Relaxed structures from a DFT study of the aqueous equilibrium [AgCl(H2O)3] ⇌ [AgCl(OH)]⁻ + 2 H2O + H⁺

They can include metastable forms and fragments. Learned potentials proposed many of the starting structures.

A dissolved species (1 Ag, 1 Cl, 2 H and 1 O atoms, singlet), relaxed in B3LYP-D4 in a continuum of water:
5
pbc="F F F"
Ag -0.377 -0.47 -0.814
Cl -1.321 -1.832 -2.487
O 0.505 0.84 0.718
H 1.297 0.452 1.127
H -0.104 1.011 1.456

A dissolved species (1 Ag, 1 Cl, 4 H and 2 O atoms, singlet), relaxed in B3LYP-D4 in a continuum of water:
8
pbc="F F F"
Ag 0.171 -1.246 -0.21
Cl 0.161 -2.994 -1.838
O 0.266 1.132 -1.326
O 0.218 -0.016 1.694
H -0.474 0.666 1.693
H -0.534 1.208 -1.87
H 0.146 1.798 -0.63
H 0.046 -0.548 2.488

A dissolved species (1 Ag, 1 Cl, 4 H and 2 O atoms, singlet), relaxed in B3LYP-D4 in a continuum of water:
8
pbc="F F F"
Ag -0.157 0.384 -1.276
Cl -0.916 -0.057 -3.498
O -0.921 -1.409 0.505
O 0.757 1.308 0.583
H -0.102 -1.803 0.847
H -1.272 -0.903 1.254
H 1.075 0.621 1.191
H 1.535 1.858 0.393

A dissolved species (1 Ag, 1 Cl, 4 H and 2 O atoms, singlet), relaxed in B3LYP-D4 in a continuum of water:
8
pbc="F F F"
Ag -0.853 -0.979 -0.01
Cl -1.36 -2.949 1.236
O -0.765 0.73 -1.491
O 0.976 0.651 1.029
H 0.029 1.253 -1.291
H 0.813 0.694 1.985
H -0.653 0.437 -2.411
H 1.812 0.163 0.953

A dissolved species with 12 outer waters (1 Ag, 1 Cl, 28 H and 14 O atoms, singlet), relaxed in B3LYP-D4 in a continuum of water:
44
pbc="F F F"
Ag 1.461 0.406 -1.367
Cl 1.799 -1.924 -1.927
O 1.115 2.621 -1.616
O 0.984 0.894 1.086
H 0.239 1.522 0.958
H 0.769 2.774 -2.536
H 0.361 2.806 -1.009
H 0.627 0.115 1.574
O 0.397 -1.368 2.537
H 1.218 -1.299 3.1
H -0.352 -1.366 3.152
O 0.181 2.878 -4.134
H 0.006 3.788 -4.415
H -0.708 2.432 -4.119
O 0.475 -3.375 0.66
H 0.932 -2.953 -0.095
H 0.455 -2.677 1.358
O -1.443 -1.549 -2.033
H -0.468 -1.641 -2.025
H -1.763 -2.281 -1.445
O -2.216 1.627 -3.991
H -2.163 0.71 -4.35
H -2.366 1.48 -3.03
O 2.723 -1.047 3.841
H 2.982 -0.177 3.456
H 2.636 -0.897 4.81
O 3.264 1.337 2.503
H 2.425 1.305 1.978
H 3.188 2.131 3.054
O -0.969 2.606 0.176
H -1.509 3.309 0.565
H -1.589 2.003 -0.308
O -2.028 -1.069 -4.681
H -1.885 -1.359 -3.747
H -2.873 -1.464 -4.941
O -2.455 0.879 -1.3
H -2.061 -0.014 -1.479
H -3.362 0.707 -1.004
O -2.071 -3.568 -0.304
H -2.683 -3.292 0.395
H -1.171 -3.544 0.115
O 2.432 -0.73 6.602
H 2.208 0.18 6.857
H 3.258 -0.915 7.077

A dissolved species with 12 outer waters (1 Ag, 1 Cl, 26 H and 13 O atoms, singlet), relaxed in B3LYP-D4 in a continuum of water:
41
pbc="F F F"
Ag 1.397 -0.972 -2.469
Cl 0.386 -2.041 -4.325
O 2.346 -0.042 -0.759
H 2.525 -0.754 -0.079
H 1.699 0.602 -0.345
O -2.39 -0.82 -0.885
H -3.245 -0.473 -0.532
H -1.923 -0.03 -1.255
O 0.693 1.799 0.169
H 1.297 2.571 0.294
H 0.277 1.584 1.039
O -0.683 0.949 2.358
H -0.353 0.977 3.269
H -0.804 -0.016 2.131
O 0.459 -3.468 0.37
H 0.395 -4.387 0.669
H -0.098 -3.41 -0.454
O 2.749 -2.082 0.895
H 2.699 -1.851 1.835
H 1.939 -2.621 0.716
O -1.128 1.431 -1.823
H -0.644 1.287 -2.651
H -0.436 1.633 -1.146
O -3.084 2.145 1.71
H -2.85 2.892 1.138
H -2.219 1.745 1.97
O -4.593 0.357 0.267
H -5.062 -0.207 0.9
H -4.082 0.999 0.823
O -1.231 -3.183 -1.732
H -0.788 -2.935 -2.568
H -1.729 -2.373 -1.47
O -1.228 -1.522 1.515
H -1.639 -1.278 0.649
H -0.567 -2.207 1.278
O 4.276 1.932 -1.042
H 5.081 1.705 -0.553
H 3.691 1.143 -0.958
O 2.61 3.754 0.194
H 3.294 3.161 -0.205
H 2.966 4.005 1.06

A dissolved species with 12 outer waters (1 Ag, 1 Cl, 30 H and 15 O atoms, singlet), relaxed in B3LYP-D4 in a continuum of water:
47
pbc="F F F"
Ag 0.256 0.857 -0.015
Cl -0.371 2.806 1.388
O 1.989 0.659 -1.719
O 0.895 -1.461 0.498
O -1.738 0.172 -1.468
H 1.929 -0.289 -1.975
H 1.731 1.184 -2.519
H 1.745 -1.327 0.984
H 1.135 -1.808 -0.391
H -2.352 -0.151 -0.756
H -2.141 0.982 -1.815
O -0.891 -1.543 -3.353
H -1.546 -2.235 -3.531
H -1.293 -0.951 -2.662
O 3.852 1.211 0.187
H 3.246 1.048 -0.577
H 4.748 1.153 -0.178
O -3.444 1.876 1.742
H -3.439 0.979 1.334
H -2.542 2.22 1.571
O 3.157 -0.805 1.865
H 3.495 -0.069 1.288
H 3.878 -1.451 1.918
O 1.146 2.078 -3.868
H 1.86 2.456 -4.404
H 0.704 1.414 -4.458
O -0.154 0.185 -5.361
H -0.432 -0.491 -4.696
H 0.442 -0.285 -5.963
O -1.271 -1.655 2.173
H -1.05 -0.881 2.746
H -0.51 -1.706 1.549
O 1.483 -2.025 -2.136
H 2.019 -2.725 -2.536
H 0.633 -1.991 -2.644
O -0.629 0.581 3.678
H -1.495 0.821 4.088
H -0.489 1.273 2.995
O -3.209 -0.66 0.631
H -3.943 -1.285 0.535
H -2.533 -1.1 1.224
O -3.171 1.359 4.431
H -3.369 1.545 3.478
H -3.752 0.622 4.671
O 1.981 -0.231 4.373
H 2.38 -0.4 3.493
H 1.06 0.046 4.185

A dissolved species (1 Ag, 1 Cl, 1 H and 1 O atoms, charge -1, singlet), relaxed in B3LYP-D4 in a continuum of water:
4
pbc="F F F"
Ag -0.287 0.25 -0.423
Cl -0.85 1.804 -2.112
O 0.152 -1.163 1.06
H 0.984 -0.891 1.475

A dissolved species with 12 outer waters (1 Ag, 1 Cl, 25 H and 13 O atoms, charge -1, singlet), relaxed in B3LYP-D4 in a continuum of water:
40
pbc="F F F"
Ag 1.532 -1.016 -1.018
Cl 0.939 -1.182 -3.321
O 1.975 -0.946 1.044
H 2.328 -0.074 1.273
O -1.09 1.103 2.499
H -0.883 0.139 2.489
H -2.065 1.175 2.382
O 1.897 1.873 -3.504
H 1.575 0.946 -3.525
H 1.216 2.38 -3.973
O 3.278 -4.343 -0.768
H 3.057 -3.64 -1.398
H 3.308 -3.889 0.108
O -1.771 -0.174 -1.701
H -1.31 0.487 -1.126
H -1.08 -0.495 -2.309
O -3.928 1.264 -2.526
H -3.133 0.7 -2.348
H -3.757 1.677 -3.386
O 1.183 -3.664 3.495
H 1.985 -3.555 2.939
H 0.59 -2.957 3.16
O -3.158 2.899 -0.381
H -3.514 2.404 -1.155
H -2.21 2.63 -0.35
O -0.249 -1.53 2.278
H 0.6 -1.28 1.781
H -0.822 -1.935 1.609
O 3.286 -3.086 1.693
H 2.855 -2.195 1.463
H 4.162 -2.873 2.048
O -3.789 1.484 1.889
H -4.265 2.064 2.503
H -3.647 2.03 1.074
O -0.644 1.763 -0.122
H -0.678 1.538 0.841
H 0.279 2.048 -0.325
O 1.914 2.484 -0.819
H 1.933 2.316 -1.794
H 2.098 3.43 -0.721

A dissolved species with 12 outer waters (1 Ag, 1 Cl, 27 H and 14 O atoms, charge -1, singlet), relaxed in B3LYP-D4 in a continuum of water:
43
pbc="F F F"
Ag 2.226 1.248 1.124
Cl 3.187 3.092 -0.025
O 1.259 -0.385 2.036
H 1.54 -0.492 2.956
O -1.203 0.287 1.439
H -1.718 -0.553 1.469
H -0.283 0.036 1.758
O 1.396 -4.427 2.18
H 1.309 -5.261 1.694
H 1.521 -3.731 1.48
O -0.277 3.767 -2.771
H -0.083 4.141 -1.87
H -0.13 4.486 -3.403
O -2.378 -2.24 1.34
H -1.915 -2.456 0.502
H -1.889 -2.742 2.034
O 0.205 4.458 -0.187
H 1.071 4.038 -0.022
H -0.468 3.856 0.219
O 2.832 -0.979 -1.699
H 2.235 -0.239 -1.902
H 2.401 -1.463 -0.958
O -1.879 2.875 0.683
H -2.212 2.71 -0.228
H -1.65 1.977 1.016
O -2.504 2.241 -2.017
H -1.982 1.422 -1.85
H -1.843 2.849 -2.41
O -0.836 -2.512 -0.986
H -0.814 -1.559 -1.266
H -0.962 -3.033 -1.793
O 1.591 -2.395 0.386
H 0.732 -2.496 -0.081
H 1.457 -1.643 1.045
O -0.788 0.164 -1.294
H 0.046 0.616 -1.559
H -0.872 0.286 -0.316
O 1.386 1.586 -2.319
H 1.977 2.014 -1.668
H 0.821 2.328 -2.637
O -0.956 -3.578 3.314
H -1.428 -4.35 3.662
H -0.122 -3.942 2.922
